Relaxed structures: Fddd TiGe2(010) on P63/mmc CrSb(0001)

3 cells of TiGe2(010) on 4 of CrSb(0001), with [301] along [11-20]; the film is strained by −4.2% and −4.8% in the plane and +2.5% along its normal. The learned potential PET-MAD placed the film on the substrate, for up to three pairs of terminations. DFT then relaxed up to 6 Å on each side of the interface, with the rest of the substrate held and the rest of the film rigid, and the same atoms of each slab alone.

The interface (20 Cr, 36 Ge, 20 Sb and 18 Ti atoms), relaxed in r2SCAN+rVV10:
94
Lattice="8.3219 0 0 -4.1609 7.207 0 0 0 40.32" pbc="T T F"
Sb 2.08 1.201 7.176
Sb 6.241 1.201 7.176
Sb 0 4.805 7.176
Sb 4.161 4.805 7.176
Cr 0 0 8.551
Cr 4.161 0 8.551
Cr -2.08 3.604 8.551
Cr 2.08 3.604 8.551
Sb 0 2.402 9.926
Sb 4.161 2.402 9.926
Sb -2.08 6.006 9.926
Sb 2.081 6.006 9.926
Cr 0 0 11.301
Cr 4.161 0 11.301
Cr -2.08 3.604 11.301
Cr 2.08 3.604 11.301
Sb 2.08 1.201 12.677
Sb 6.241 1.201 12.677
Sb 0 4.805 12.677
Sb 4.161 4.805 12.677
Cr 0 0 14.052
Cr 4.161 0 14.052
Cr -2.08 3.604 14.052
Cr 2.08 3.604 14.052
Sb 0.001 2.402 15.429
Sb 4.158 2.406 15.413
Sb -2.088 6 15.45
Sb 2.073 6.018 15.418
Cr 4.14 0.01 16.808
Cr 8.311 0.007 16.818
Cr 6.235 3.55 16.82
Cr 2.091 3.637 16.801
Sb 6.208 1.117 18.246
Sb 2.071 1.245 18.223
Sb -0.058 4.794 18.183
Sb 4.253 4.817 18.233
Cr 2.102 3.74 19.508
Cr -4.092 7.202 19.531
Cr 6.224 3.515 19.617
Cr -0.135 7.174 19.57
Ge 0.153 2.35 20.445
Ge 3.891 2.307 20.807
Ge 3.049 5.919 21.31
Ti 6.168 1.113 21.404
Ge 0.425 5.514 21.36
Ti -2.288 5.948 21.475
Ti 1.954 3.585 22.088
Ge 6.114 3.547 22.242
Ge 1.953 1.035 22.378
Ge -0.182 2.263 23.068
Ge 4.096 4.713 23.175
Ge -0.051 7.114 23.196
Ti 4.006 2.311 23.848
Ti -0.151 4.672 23.929
Ti 4.024 7.11 23.971
Ge 6.086 1.088 24.544
Ge -2.192 5.913 24.566
Ge 1.929 3.506 24.702
Ge 1.936 1.086 25.337
Ge 6.095 3.493 25.338
Ge 1.938 5.916 25.307
Ti -0.149 2.291 26.029
Ti 4.022 4.71 26.024
Ti -0.141 7.095 26.067
Ge 4.016 2.296 26.811
Ge -0.146 4.699 26.811
Ge 4.015 7.101 26.811
Ge 6.096 1.096 27.534
Ge 1.935 3.498 27.534
Ge -2.226 5.9 27.534
Ti 1.934 1.097 28.277
Ti 6.094 3.499 28.277
Ti 1.934 5.901 28.277
Ge -0.145 2.3 29.023
Ge 4.016 4.702 29.023
Ge -0.145 7.104 29.023
Ge 4.015 2.3 29.707
Ge -0.146 4.702 29.707
Ge 4.015 7.105 29.707
Ti 6.096 1.097 30.399
Ti 1.935 3.5 30.399
Ti -2.226 5.902 30.399
Ge 1.934 1.097 31.286
Ge 6.095 3.499 31.286
Ge 1.934 5.901 31.286
Ge -0.149 2.297 31.953
Ge 4.012 4.699 31.953
Ge -0.149 7.102 31.953
Ti 4.019 2.297 32.521
Ti -0.142 4.699 32.521
Ti 4.019 7.101 32.521
Ge 6.096 1.089 33.33
Ge 1.935 3.492 33.33
Ge -2.226 5.894 33.33

The strained slab of Fddd TiGe2(010) alone (36 Ge and 18 Ti atoms), relaxed in r2SCAN+rVV10:
54
Lattice="8.3219 0 0 -4.1609 7.207 0 0 0 25.6" pbc="T T F"
Ge 3.906 2.323 6.664
Ge -0.257 4.721 6.663
Ge 3.903 7.122 6.664
Ti 5.956 1.059 7.462
Ti 1.795 3.461 7.462
Ti -2.366 5.863 7.462
Ge 1.851 1.059 7.937
Ge 6.013 3.461 7.944
Ge 1.849 5.863 7.943
Ge -0.259 2.227 8.672
Ge 3.9 4.63 8.67
Ge -0.262 7.033 8.673
Ti 3.898 2.235 9.585
Ti -0.263 4.638 9.585
Ti 3.898 7.04 9.584
Ge 5.982 1.041 10.243
Ge 1.821 3.444 10.242
Ge -2.341 5.846 10.243
Ge 1.822 1.04 10.97
Ge 5.983 3.442 10.969
Ge 1.822 5.844 10.969
Ti -0.26 7.044 11.65
Ti -0.26 2.24 11.65
Ti 3.901 4.642 11.65
Ge 3.905 2.237 12.437
Ge -0.256 4.639 12.437
Ge 3.905 7.041 12.437
Ge 5.985 1.036 13.16
Ge 1.825 3.438 13.16
Ge -2.337 5.841 13.16
Ti 1.823 1.037 13.903
Ti 5.984 3.44 13.903
Ti 1.823 5.842 13.903
Ge -0.256 2.24 14.65
Ge 3.905 4.642 14.65
Ge -0.256 7.045 14.65
Ge 3.905 2.241 15.333
Ge -0.256 4.643 15.333
Ge 3.905 7.045 15.333
Ti 5.985 1.038 16.025
Ti 1.824 3.44 16.025
Ti -2.337 5.843 16.025
Ge 1.823 1.037 16.912
Ge 5.984 3.439 16.912
Ge 1.823 5.842 16.912
Ge -0.259 2.238 17.579
Ge 3.902 4.64 17.579
Ge -0.259 7.042 17.579
Ti 3.908 2.237 18.147
Ti -0.252 4.64 18.147
Ti 3.908 7.042 18.147
Ge 5.986 1.03 18.956
Ge 1.825 3.432 18.956
Ge -2.336 5.835 18.956
